Relaxed point defects in CdSc2O4 (Pnma)

Each is one defect in a periodic cell, named by the atoms that it adds and removes. Nearby atoms may have rearranged, and its site needn't be the most stable one. Unless it was free, the lattice is the bulk crystal's, which may come from another functional.

O in place of one Sc atom (Cd16O65Sc31, charge -2, atomic moments summing to 0.9 μB), loosely relaxed in r2SCAN:
112
Lattice="-9.46 -6.259 0 9.46 -6.259 0 0 -6.259 11.0395" pbc="T T T"
O 1.128 -10.176 0.229
O -8.342 -7.062 0.202
O 1.154 -7.045 0.225
O 1.146 -3.915 0.211
O 3.953 -10.138 0.85
O -5.485 -7.073 0.836
O 3.926 -7.058 0.87
O 3.929 -3.896 0.867
Sc -0.831 -10.172 1.128
Sc 8.63 -7.052 1.12
Sc -0.811 -7.043 1.152
Sc -0.812 -3.91 1.151
Sc -4.085 -8.594 1.3
Sc 5.362 -8.617 1.3
Sc -4.215 -5.475 1.314
Sc 5.367 -5.478 1.35
Cd -7.162 -8.609 1.535
Cd 2.292 -8.614 1.596
Cd 2.293 -5.48 1.7
O -2.797 -10.179 1.828
O 6.658 -7.045 1.819
O -2.786 -7.005 1.857
O -2.789 -3.942 1.862
Cd 1.903 -11.722 2.135
O -0.355 -11.747 2.283
O -0.275 -8.608 2.318
O -0.187 -5.472 2.296
O -0.288 -2.343 2.334
O 4.662 -8.589 3.244
O -4.917 -5.468 3.237
O 4.419 -5.47 3.157
O -4.765 -8.614 3.251
O -7.307 -7.326 3.349
O 2.096 -9.923 3.474
O 1.942 -7.014 3.645
O 1.939 -3.912 3.674
Cd -1.976 -11.718 3.909
Cd -2.472 -8.579 3.877
Cd 6.985 -8.636 3.857
Cd -2.446 -5.472 3.86
Sc 0.618 -8.683 4.184
Sc -8.809 -8.467 4.191
Sc 0.626 -5.454 4.209
Sc -5.524 -10.166 4.357
Sc 3.92 -10.149 4.369
Sc -5.542 -7.049 4.355
Sc 3.935 -7.027 4.36
O -0.796 -7 4.657
O -0.789 -3.923 4.66
O -0.957 -13.5 4.763
O -0.915 -9.963 4.752
O 0.978 -12.181 5.049
O -3.606 -10.178 5.327
O 5.889 -10.174 5.319
O -3.578 -7.026 5.319
O 5.845 -7.023 5.326
O -5.895 -11.728 5.85
O -5.898 -8.593 5.84
O 3.538 -11.724 5.853
O 3.572 -8.594 5.851
O 0.762 -14.86 6.313
O 0.76 -11.731 6.346
O 0.766 -8.59 6.296
O 0.75 -5.468 6.302
Sc -3.923 -11.725 6.698
Sc 5.515 -11.729 6.724
Sc 8.824 -10.179 6.744
Sc -3.945 -8.612 6.726
Sc 5.521 -8.589 6.726
Sc -0.638 -7.018 6.743
Sc -0.697 -13.371 6.792
Sc -0.703 -10.092 6.754
Cd 2.441 -13.344 7.242
Cd -7.083 -10.176 7.176
Cd 2.443 -10.111 7.222
Cd 2.375 -7.023 7.175
O -1.901 -11.73 7.411
O 7.525 -11.73 7.421
O -1.933 -14.886 7.463
O -1.934 -8.573 7.457
O -4.397 -13.293 7.975
O 4.999 -13.296 7.952
O -4.417 -10.163 7.973
O 4.999 -10.167 7.951
O 0.388 -10.205 8.53
O 0.324 -16.441 8.595
O 0.332 -13.301 8.588
O 0.326 -7.036 8.583
O -6.649 -11.736 9.118
O 2.812 -11.743 9.148
O 2.798 -14.865 9.155
O 2.806 -8.602 9.157
Cd -2.374 -13.291 9.399
Cd -2.384 -10.186 9.383
Cd 7.113 -10.177 9.357
Cd -2.354 -7.038 9.356
Sc 0.782 -14.88 9.825
Sc -5.378 -13.299 9.796
Sc 4.091 -13.297 9.817
Sc 0.807 -11.743 9.831
Sc -5.387 -10.169 9.8
Sc 4.093 -10.175 9.81
Sc 0.776 -8.611 9.794
Sc -8.636 -11.743 9.859
O -3.966 -14.887 10.245
O -3.974 -8.589 10.249
O -3.99 -11.727 10.263
O 5.464 -11.737 10.274
O -1.169 -14.846 10.695
O -1.15 -11.735 10.69
O 8.288 -11.739 10.661
O -1.168 -8.643 10.674

O in place of one Sc atom (Cd16O65Sc31, charge -4, atomic moments summing to 0.9 μB), loosely relaxed in r2SCAN:
112
Lattice="-9.46 -6.259 0 9.46 -6.259 0 0 -6.259 11.0395" pbc="T T T"
O 1.091 -10.128 0.21
O -8.363 -7.091 0.235
O 1.165 -7.036 0.217
O 1.154 -3.901 0.224
O 4.057 -10.128 0.708
O -5.414 -7.121 0.711
O 3.965 -7.095 0.772
O 3.962 -3.889 0.774
Sc -0.776 -3.916 1.138
Sc -0.794 -10.156 1.185
Sc -4.02 -8.625 1.172
Sc 5.447 -8.635 1.185
Sc -0.754 -7.033 1.155
Sc 8.652 -7.033 1.163
Sc -4.206 -5.49 1.224
Sc 5.395 -5.495 1.264
Cd 2.357 -8.723 1.494
Cd -7.101 -8.468 1.542
Cd 2.301 -5.467 1.585
O -2.809 -10.191 1.749
O 6.654 -7.052 1.76
O -2.768 -7.027 1.8
O -2.773 -3.968 1.804
O -0.542 -11.728 2.418
O -0.259 -8.59 2.386
O -0.218 -5.467 2.355
O -0.346 -2.339 2.415
O 4.396 -5.502 3.038
O -4.762 -8.653 3.113
O 4.727 -8.6 3.13
O -4.809 -5.498 3.145
O 2.161 -9.84 3.365
O -7.315 -7.404 3.526
O 1.944 -3.957 3.61
Cd 1.166 -11.787 3.673
Cd -2.433 -8.485 3.743
O 1.945 -7.025 3.662
Cd 7.066 -8.533 3.808
Cd -2.372 -5.408 3.772
Cd -2.127 -11.656 4.05
Sc 3.985 -10.168 4.227
Sc -8.822 -8.634 4.236
Sc -5.418 -7.08 4.246
Sc 0.666 -5.508 4.238
Sc -5.515 -10.196 4.256
Sc 0.674 -8.692 4.272
Sc 3.94 -7.068 4.254
O -0.767 -6.947 4.684
O -0.761 -3.916 4.697
O -0.721 -13.355 4.774
O -1.041 -9.803 4.761
O -3.647 -10.252 5.223
O 5.929 -10.183 5.233
O 5.908 -7.037 5.215
O -3.515 -7.065 5.251
O 3.642 -11.797 5.645
O 1.096 -10.737 5.552
O -5.898 -11.775 5.73
O -5.84 -8.659 5.717
O 3.612 -8.617 5.698
O 0.803 -14.919 6.372
O 0.791 -8.407 6.406
O 0.782 -5.447 6.355
Sc -3.938 -11.758 6.633
Sc 5.527 -11.762 6.634
Sc -3.881 -8.655 6.629
Sc 5.525 -8.626 6.634
Sc -0.497 -10.193 6.725
Sc -0.652 -13.359 6.813
Sc 8.825 -10.2 6.786
Sc -0.665 -7.04 6.771
Cd 2.586 -13.415 7.059
Cd -7.029 -10.215 7.127
Cd 2.567 -10.184 7.108
Cd 2.432 -7.036 7.117
O 0.91 -12.019 7.229
O -1.923 -11.718 7.227
O -1.976 -14.919 7.367
O 7.471 -11.719 7.425
O -1.955 -8.587 7.406
O -4.526 -13.329 7.83
O 4.873 -13.326 7.806
O -4.502 -10.189 7.84
O 4.834 -10.202 7.798
O 0.185 -16.464 8.676
O 0.02 -10.091 8.732
O 0.145 -6.993 8.699
O -0.132 -13.411 8.827
O 2.752 -14.875 9.106
O -6.676 -11.742 9.092
O 2.753 -8.614 9.11
O 2.791 -11.737 9.266
Cd -2.282 -10.166 9.312
Cd -2.336 -13.31 9.428
Cd 7.194 -10.192 9.378
Cd -2.269 -7.043 9.368
Sc -5.381 -13.316 9.698
Sc 4.087 -13.304 9.737
Sc 0.738 -11.751 9.684
Sc -5.354 -10.172 9.703
Sc 4.075 -10.189 9.743
Sc 0.753 -8.577 9.841
Sc 0.754 -14.9 9.855
Sc -8.63 -11.742 9.946
O -3.937 -14.911 10.09
O -3.952 -11.756 10.122
O -3.929 -8.592 10.097
O 5.5 -11.747 10.157
O -1.219 -14.883 10.822
O -1.155 -11.717 10.765
O 8.3 -11.734 10.76
O -1.207 -8.606 10.795

Cd in place of one O atom (Cd17O63Sc32, charge +2), loosely relaxed in r2SCAN:
112
Lattice="-9.46 -6.259 0 9.46 -6.259 0 0 -6.259 11.0395" pbc="T T T"
O 1.155 -10.166 0.33
O -8.305 -7.045 0.329
O 1.116 -7.08 0.466
O 1.116 -3.875 0.465
O 4.024 -10.171 0.701
O -5.437 -7.04 0.702
O 3.998 -7.047 0.734
O 3.998 -3.907 0.735
Sc -0.803 -10.171 1.227
Sc -4.052 -8.624 1.181
Sc 5.409 -8.587 1.18
Sc 8.658 -7.036 1.226
Sc -4.005 -5.476 1.178
Sc 5.431 -5.475 1.181
Sc -0.835 -7.083 1.378
Sc -0.834 -3.87 1.379
Cd 2.434 -11.735 1.547
Cd -7.064 -8.587 1.668
Cd 2.396 -8.627 1.668
Cd 2.45 -5.478 1.723
O -2.797 -10.185 1.875
O -2.831 -7.058 1.933
O 6.663 -7.026 1.876
O -2.83 -3.894 1.932
O -0.318 -11.733 2.486
O -0.359 -5.477 2.548
O -0.407 -8.669 2.575
O -0.406 -2.281 2.573
O -5.039 -5.477 2.945
O -5.001 -8.632 2.997
O 4.46 -8.581 2.996
O 4.468 -5.478 3.005
O 1.97 -10.133 3.556
O -7.49 -7.08 3.554
O 1.946 -7.035 3.606
O 1.947 -3.919 3.606
Cd -2.397 -8.604 3.823
Cd 7.064 -8.608 3.823
Cd -2.311 -11.735 3.859
Cd -2.334 -5.476 3.907
Sc 0.743 -11.737 4.158
Sc -5.478 -10.19 4.222
Sc 4.003 -10.179 4.162
Sc -5.457 -7.033 4.162
Sc 3.979 -7.025 4.222
Sc -8.777 -8.61 4.315
Sc 0.683 -8.602 4.316
Sc 0.691 -5.476 4.3
O -0.713 -7.051 4.795
O -0.713 -3.902 4.793
O -0.566 -13.204 4.876
O -0.565 -10.268 4.877
O -3.47 -10.166 5.177
O 5.902 -10.17 5.164
O -3.558 -7.042 5.164
O 5.988 -7.045 5.176
O 3.606 -11.736 5.56
O -5.823 -8.681 5.59
O 3.637 -8.533 5.592
O -5.859 -11.736 5.662
O 0.813 -5.477 6.439
O 0.792 -14.916 6.458
O 0.791 -8.558 6.458
Sc -3.933 -11.736 6.635
Sc 5.49 -11.736 6.614
Sc -3.936 -8.605 6.616
Sc 5.523 -8.605 6.616
Cd 2.658 -13.582 6.911
Sc -0.807 -13.442 6.851
Sc 8.827 -10.218 6.853
Sc -0.809 -10.034 6.853
Cd 2.659 -9.892 6.911
Sc -0.633 -6.996 6.855
Cd -6.991 -10.245 7.14
Cd 2.467 -6.97 7.14
O -1.938 -11.738 7.334
O -2.01 -14.942 7.415
O 7.465 -11.736 7.395
O -2.009 -8.531 7.415
Cd 1.158 -11.738 7.724
O -4.616 -13.308 7.753
O 4.795 -13.302 7.755
O -4.615 -10.163 7.752
O 4.796 -10.169 7.756
O 0.097 -16.418 8.787
O 0.098 -7.051 8.788
O -0.004 -13.244 8.85
O -0.003 -10.23 8.851
O -6.718 -11.735 9.126
O 2.725 -14.87 9.157
O 2.727 -8.603 9.157
Cd 7.166 -10.177 9.421
Cd -2.293 -7.032 9.422
Cd -2.28 -13.298 9.522
O 2.642 -11.738 9.47
Cd -2.279 -10.172 9.523
Sc -5.368 -13.313 9.682
Sc 4.055 -13.296 9.714
Sc -5.368 -10.159 9.682
Sc 4.055 -10.18 9.715
Sc 0.763 -14.873 9.928
Sc -8.696 -11.734 9.905
Sc 0.764 -8.599 9.927
O -3.935 -14.876 10.093
O -3.914 -11.736 10.083
O 5.506 -11.737 10.086
O -3.933 -8.596 10.092
Sc 0.687 -11.737 10.335
O -1.18 -14.855 10.904
O 8.275 -11.733 10.859
O -1.179 -8.614 10.905
O -1.25 -11.735 11.032

Cd in place of one O atom (Cd17O63Sc32, charge +4), loosely relaxed in r2SCAN:
112
Lattice="-9.46 -6.259 0 9.46 -6.259 0 0 -6.259 11.0395" pbc="T T T"
O 1.106 -10.18 0.284
O -8.329 -7.084 0.255
O 1.089 -7.042 0.285
O 1.118 -3.914 0.263
O 3.971 -10.161 0.791
O -5.48 -7.038 0.758
O 3.947 -3.928 0.83
O 3.948 -7.027 0.86
Sc -0.812 -10.178 1.202
Sc -4.067 -8.61 1.196
Sc 5.388 -8.603 1.235
Sc 8.666 -7.053 1.207
Sc -0.816 -7.038 1.25
Sc 5.436 -5.482 1.245
Sc -0.802 -3.879 1.245
Sc -4.076 -5.47 1.252
Cd 2.396 -11.749 1.473
Cd 2.315 -8.609 1.533
Cd -7.115 -8.609 1.588
Cd 2.315 -5.465 1.614
O -2.797 -10.159 1.827
O 6.679 -7.066 1.787
O -2.815 -7.024 1.837
O -2.798 -3.919 1.857
O -0.328 -5.452 2.431
O -0.382 -11.759 2.497
O -0.434 -8.624 2.491
O -0.391 -2.298 2.556
O -4.864 -8.575 3.087
O -4.959 -5.438 3.127
O 4.668 -8.58 3.175
O 4.747 -5.502 3.177
O -7.463 -7.095 3.347
O 1.986 -10.005 3.372
O 1.923 -6.98 3.537
O 1.985 -3.932 3.572
Cd -2.317 -11.63 3.832
Cd 7.022 -8.663 3.776
Cd -2.462 -8.49 3.761
Cd -2.453 -5.43 3.889
Sc 0.908 -11.674 4.049
Sc -5.453 -10.174 4.205
Sc 3.907 -10.119 4.244
Sc 0.632 -8.579 4.233
Sc -5.542 -7.047 4.213
Sc 3.856 -7.012 4.173
Sc 0.6 -5.438 4.221
Sc -8.695 -8.594 4.319
O -0.823 -7.035 4.71
O -0.773 -3.82 4.762
O -0.455 -10.32 4.877
O -3.383 -10.114 5.25
O -0.016 -13.035 5.268
O 5.772 -10.24 5.285
O -3.665 -6.926 5.26
O -3.007 -13.321 5.44
O -5.796 -8.642 5.548
O -5.798 -11.769 5.645
O 2.787 -11.63 5.572
O 3.599 -8.482 5.651
O 0.755 -5.536 6.327
O 0.999 -15.166 6.407
O 0.761 -8.528 6.352
Sc -3.921 -8.571 6.597
Sc -3.974 -11.681 6.692
Sc 5.473 -8.643 6.674
Sc -1.282 -13.355 6.76
Sc 5.576 -11.734 6.776
Sc 8.865 -10.18 6.845
Sc -0.856 -9.961 6.812
Sc -0.652 -6.979 6.804
Cd 1.238 -12.071 7.072
Cd -7.01 -10.514 7.114
Cd 2.417 -7.021 7.131
Cd 2.56 -9.777 7.194
Cd 2.739 -14.126 7.332
O -2.062 -15.029 7.52
O 7.475 -11.735 7.457
O -2.009 -11.599 7.504
O -2.022 -8.493 7.474
O -4.602 -13.283 7.786
O 4.773 -13.312 7.812
O 4.73 -10.183 7.801
O -4.705 -10.104 7.768
O 0.396 -10.31 8.415
O 0.104 -13.259 8.517
O 0.146 -16.454 8.735
O 0.189 -7.057 8.68
O -6.72 -11.74 9.13
O 2.716 -11.768 9.234
O 2.752 -8.589 9.179
O 2.731 -14.861 9.398
Cd 7.153 -10.189 9.441
Cd -2.298 -7.046 9.448
Cd -2.366 -10.177 9.493
Cd -2.349 -13.297 9.559
Sc -5.384 -13.303 9.713
Sc -5.395 -10.167 9.75
Sc 4.071 -13.264 9.813
Sc 4.036 -10.197 9.777
Sc 0.763 -8.612 9.841
Sc 0.695 -14.875 9.859
Sc -8.717 -11.755 9.88
Sc 0.745 -11.752 9.96
O -3.983 -14.887 10.132
O 5.487 -11.728 10.146
O -3.972 -11.727 10.15
O -3.966 -8.594 10.158
O -1.191 -14.847 10.816
O 8.275 -11.754 10.824
O -1.179 -11.713 10.804
O -1.148 -8.65 10.766

Cd in place of one O atom (Cd17O63Sc32, charge +3, atomic moments summing to 0.7 μB), loosely relaxed in r2SCAN:
112
Lattice="-9.46 -6.259 0 9.46 -6.259 0 0 -6.259 11.0395" pbc="T T T"
O 1.142 -10.162 0.296
O -8.317 -7.051 0.296
O 1.119 -7.07 0.409
O 1.118 -3.886 0.406
O 4.001 -10.176 0.709
O -5.46 -7.036 0.708
O 3.985 -3.913 0.749
O 3.985 -7.046 0.751
Sc -0.813 -10.169 1.196
Sc -4.07 -8.614 1.189
Sc 5.394 -8.598 1.187
Sc 8.649 -7.041 1.197
Sc -4.045 -5.477 1.205
Sc 5.437 -5.477 1.191
Sc -0.831 -7.074 1.333
Sc -0.833 -3.88 1.334
Cd 2.413 -11.736 1.528
Cd -7.083 -8.592 1.645
Cd 2.378 -8.626 1.644
Cd 2.432 -5.48 1.71
O -2.801 -10.173 1.86
O -2.828 -7.051 1.901
O 6.661 -7.039 1.856
O -2.828 -3.905 1.902
O -0.33 -11.734 2.444
O -0.412 -8.661 2.538
O -0.37 -5.476 2.511
O -0.413 -2.29 2.537
O -4.996 -8.605 3.016
O 4.477 -8.606 3.02
O -5.04 -5.477 3.01
O 4.493 -5.478 3.012
O 1.959 -10.122 3.502
O -7.503 -7.086 3.502
O 1.944 -7.028 3.588
O 1.942 -3.923 3.588
Cd -2.418 -8.579 3.794
Cd 7.039 -8.635 3.793
Cd -2.306 -11.736 3.851
Cd -2.375 -5.479 3.89
Sc 0.746 -11.733 4.097
Sc -5.481 -10.187 4.204
Sc 3.949 -10.169 4.198
Sc -5.513 -7.042 4.2
Sc 3.978 -7.027 4.204
Sc -8.79 -8.602 4.284
Sc 0.673 -8.604 4.284
Sc 0.662 -5.474 4.26
O -0.738 -7.065 4.771
O -0.74 -3.887 4.77
O -0.537 -13.177 4.87
O -0.535 -10.287 4.872
O -3.445 -10.156 5.176
O 5.851 -10.203 5.183
O 6.018 -7.056 5.177
O -3.61 -7.008 5.182
O -5.847 -11.736 5.648
O -5.828 -8.695 5.584
O 3.633 -8.516 5.586
O 3.401 -11.734 5.673
O 0.791 -14.899 6.432
O 0.797 -8.573 6.434
O 0.795 -5.479 6.396
Sc -3.937 -11.736 6.627
Sc 5.47 -11.736 6.647
Sc -3.932 -8.605 6.597
Sc 5.528 -8.603 6.598
Sc -0.852 -13.447 6.827
Sc 8.823 -10.219 6.832
Sc -0.847 -10.023 6.832
Sc -0.64 -6.995 6.833
Cd 2.679 -13.764 7.063
Cd -6.998 -10.303 7.122
Cd 2.688 -9.724 7.053
Cd 2.462 -6.926 7.114
O -1.943 -11.734 7.348
O -2.015 -14.95 7.42
O 7.452 -11.736 7.386
O -2.015 -8.523 7.417
Cd 1.241 -11.746 7.596
O -4.616 -13.308 7.748
O -4.617 -10.162 7.747
O 4.809 -13.318 7.776
O 4.815 -10.153 7.777
O 0.124 -16.422 8.744
O 0.072 -13.231 8.739
O 0.077 -10.247 8.741
O 0.119 -7.049 8.746
O -6.716 -11.737 9.105
O 2.735 -14.866 9.158
O 2.736 -8.61 9.154
O 2.668 -11.739 9.348
Cd 7.161 -10.18 9.402
Cd -2.295 -7.038 9.406
Cd -2.29 -13.295 9.511
Cd -2.288 -10.184 9.507
Sc -5.364 -13.309 9.681
Sc 4.075 -13.298 9.74
Sc -5.363 -10.166 9.683
Sc 4.074 -10.179 9.739
Sc 0.759 -14.877 9.901
Sc -8.702 -11.735 9.885
Sc 0.761 -8.594 9.899
O -3.943 -14.874 10.105
O -3.927 -11.738 10.096
O 5.498 -11.739 10.095
O -3.94 -8.603 10.104
Sc 0.707 -11.74 10.248
O -1.172 -14.845 10.848
O 8.266 -11.734 10.826
O -1.172 -8.628 10.849
O -1.221 -11.736 10.954

Cd in place of one O atom (Cd17O63Sc32, charge +1, atomic moments summing to 0.7 μB), loosely relaxed in r2SCAN:
112
Lattice="-9.46 -6.259 0 9.46 -6.259 0 0 -6.259 11.0395" pbc="T T T"
O 1.144 -10.172 0.338
O -8.316 -7.038 0.337
O 1.108 -7.08 0.455
O 1.109 -3.872 0.455
O 4.024 -10.177 0.704
O 4.002 -7.053 0.733
O -5.436 -7.033 0.703
O 4.002 -3.898 0.733
Sc -0.806 -10.176 1.241
Sc -4.05 -8.619 1.185
Sc 5.411 -8.59 1.184
Sc 8.655 -7.031 1.24
Sc -4.007 -5.476 1.181
Sc 5.426 -5.475 1.186
Sc -0.835 -7.077 1.365
Sc -0.834 -3.873 1.367
Cd 2.425 -11.734 1.565
Cd -7.062 -8.584 1.661
Cd 2.399 -8.627 1.661
Cd 2.427 -5.476 1.693
O -2.804 -10.185 1.887
O -2.83 -7.055 1.938
O 6.656 -7.024 1.887
O -2.83 -3.897 1.938
O -0.31 -11.733 2.508
O -0.328 -5.476 2.52
O -0.406 -8.662 2.566
O -0.405 -2.286 2.567
O -5.006 -8.625 2.994
O 4.455 -8.587 2.994
O -5.034 -5.478 2.953
O 4.436 -5.478 2.988
O 1.97 -10.128 3.551
O -7.49 -7.082 3.552
O 1.941 -7.036 3.604
O 1.942 -3.916 3.605
Cd -2.394 -8.603 3.829
Cd 7.066 -8.607 3.827
Cd -2.277 -11.735 3.881
Cd -2.352 -5.477 3.895
Sc 0.765 -11.734 4.199
Sc -5.478 -10.19 4.21
Sc 3.999 -10.182 4.183
Sc -5.463 -7.031 4.185
Sc 3.979 -7.024 4.211
Sc -8.786 -8.618 4.306
Sc 0.674 -8.592 4.305
Sc 0.68 -5.475 4.288
O -0.743 -7.033 4.762
O -0.743 -3.921 4.76
O -0.556 -13.213 4.885
O -0.556 -10.256 4.883
O -3.48 -10.178 5.157
O 5.905 -10.161 5.172
O -3.554 -7.05 5.172
O 5.979 -7.034 5.157
O 3.635 -11.734 5.551
O -5.797 -8.695 5.584
O 3.658 -8.52 5.585
O -5.853 -11.736 5.658
O 0.764 -15.025 6.421
O 0.767 -8.453 6.422
O 0.787 -5.479 6.427
Sc -3.902 -11.735 6.629
Sc 5.459 -11.736 6.624
Sc -3.915 -8.611 6.613
Sc 5.541 -8.6 6.612
Sc 8.798 -10.227 6.835
Sc -0.662 -6.996 6.836
Cd 2.644 -13.702 6.949
Sc -0.737 -13.457 6.875
Sc -0.734 -10.024 6.874
Cd 2.642 -9.782 6.945
Cd -6.997 -10.279 7.133
Cd 2.463 -6.941 7.133
O -1.901 -11.74 7.304
O -2.002 -14.928 7.417
O 7.441 -11.738 7.406
O -1.998 -8.551 7.415
Cd 1.298 -11.746 7.647
O -4.614 -13.3 7.749
O -4.614 -10.17 7.749
O 4.836 -13.321 7.774
O 4.831 -10.15 7.772
O 0.078 -16.422 8.788
O 0.078 -7.049 8.789
O -0.024 -13.243 8.884
O -0.023 -10.231 8.885
O -6.726 -11.735 9.123
O 2.727 -14.894 9.21
O 2.725 -8.578 9.205
Cd 7.159 -10.18 9.416
Cd -2.303 -7.031 9.416
Cd -2.283 -13.301 9.506
O 2.655 -11.734 9.503
Cd -2.283 -10.168 9.505
Sc -5.366 -13.309 9.683
Sc 4.042 -13.297 9.711
Sc -5.365 -10.163 9.683
Sc 4.043 -10.175 9.711
Sc 0.753 -14.873 9.934
Sc -8.708 -11.735 9.905
Sc 0.752 -8.599 9.934
O -3.935 -14.867 10.098
O -3.916 -11.736 10.081
O 5.5 -11.735 10.095
O -3.936 -8.604 10.099
Sc 0.671 -11.735 10.276
O -1.19 -14.866 10.917
O 8.269 -11.733 10.874
O -1.19 -8.603 10.92
O -1.261 -11.734 11.031

Sc in place of one O atom (Cd16O63Sc33, charge +1), loosely relaxed in r2SCAN:
112
Lattice="-9.46 -6.259 0 9.46 -6.259 0 0 -6.259 11.0395" pbc="T T T"
O -8.303 -7.008 0.34
O 1.153 -10.183 0.375
O 1.142 -7.032 0.432
O 1.144 -3.836 0.397
O -5.4 -7.01 0.697
O 4.043 -10.163 0.752
O 4.019 -7.033 0.768
O 4.018 -3.861 0.759
Sc -0.784 -10.147 1.238
Sc -4.007 -8.588 1.16
Sc 5.416 -8.57 1.181
Sc 8.655 -7.016 1.211
Sc -3.969 -5.459 1.169
Sc 5.397 -5.451 1.178
Sc -0.774 -7.021 1.31
Sc -0.765 -3.867 1.29
Cd 2.466 -11.728 1.558
Cd -7.031 -8.555 1.61
Cd 2.404 -8.593 1.649
Cd 2.404 -5.441 1.632
O -2.795 -10.158 1.863
O -2.786 -7.029 1.918
O 6.653 -7.002 1.873
O -2.786 -3.884 1.874
O -0.431 -11.735 2.527
O -0.348 -8.62 2.535
O -0.32 -5.428 2.52
O -0.434 -2.257 2.58
O -4.966 -8.618 2.972
O 4.517 -8.568 3.049
O 4.465 -5.468 3.034
O -4.963 -5.445 2.956
O 1.976 -10.117 3.496
O -7.484 -7.028 3.507
O 1.942 -7.006 3.578
O 1.939 -3.881 3.58
Cd -2.44 -11.602 3.71
Cd 6.978 -8.719 3.7
Cd -2.321 -8.576 3.81
Cd -2.324 -5.472 3.839
Sc 0.733 -11.647 4.128
Sc -5.438 -7.032 4.144
Sc 3.973 -10.172 4.199
Sc -5.504 -10.138 4.209
Sc 3.908 -7.023 4.229
Sc -8.757 -8.61 4.263
Sc 0.699 -8.571 4.322
Sc 0.689 -5.453 4.306
O -0.701 -7.003 4.745
O -0.635 -10.198 4.814
O -0.754 -3.86 4.771
O -0.36 -13.14 5.103
O -3.474 -7.04 5.141
O 5.964 -7.015 5.122
O -3.526 -10.197 5.167
O 5.891 -10.101 5.206
O 3.772 -11.758 5.503
O -5.743 -8.614 5.572
O 3.499 -8.574 5.621
O -5.92 -11.724 5.661
Sc -1.931 -13.38 6.287
O 0.882 -15.074 6.384
O 0.732 -8.506 6.42
O 0.794 -5.475 6.426
Sc 5.597 -11.739 6.583
Sc -3.831 -8.589 6.562
Sc -4.15 -11.597 6.685
Sc 5.194 -8.769 6.733
Sc -0.641 -7 6.823
Cd 2.212 -10.685 6.915
Sc 8.823 -10.182 6.851
Sc -0.634 -10.06 6.866
Cd 3.058 -13.389 7.103
Sc 0.562 -13.223 7.051
Cd -7.005 -10.201 7.176
Cd 2.391 -7.155 7.179
O -2.016 -11.71 7.307
O -2.151 -14.981 7.405
O 7.503 -11.701 7.406
O -1.948 -8.58 7.392
O -4.572 -13.284 7.731
O 4.641 -10.333 7.757
O -4.679 -10.045 7.767
O 5.122 -13.306 7.851
O 0.122 -16.369 8.786
O 0.016 -10.187 8.835
O 0.114 -7.019 8.767
O 0.025 -13.28 8.92
O -6.69 -11.706 9.129
O 2.753 -8.515 9.202
O 2.781 -14.89 9.431
Cd -2.296 -7.013 9.39
Cd -2.226 -13.289 9.458
Cd 7.193 -10.165 9.451
Cd -2.241 -10.134 9.495
O 2.752 -11.691 9.589
Sc -5.341 -13.266 9.68
Sc -5.351 -10.131 9.741
Sc 4.022 -10.138 9.721
Sc 4.085 -13.26 9.753
Sc -8.679 -11.714 9.889
Sc 0.778 -8.578 9.9
Sc 0.813 -14.866 10.009
Sc 0.779 -11.692 10.036
O -3.913 -14.845 10.059
O -3.88 -11.711 10.066
O 5.54 -11.69 10.135
O -3.897 -8.598 10.141
O -1.178 -14.851 10.924
O 8.307 -11.712 10.853
O -1.155 -8.568 10.891
O -1.185 -11.705 10.965
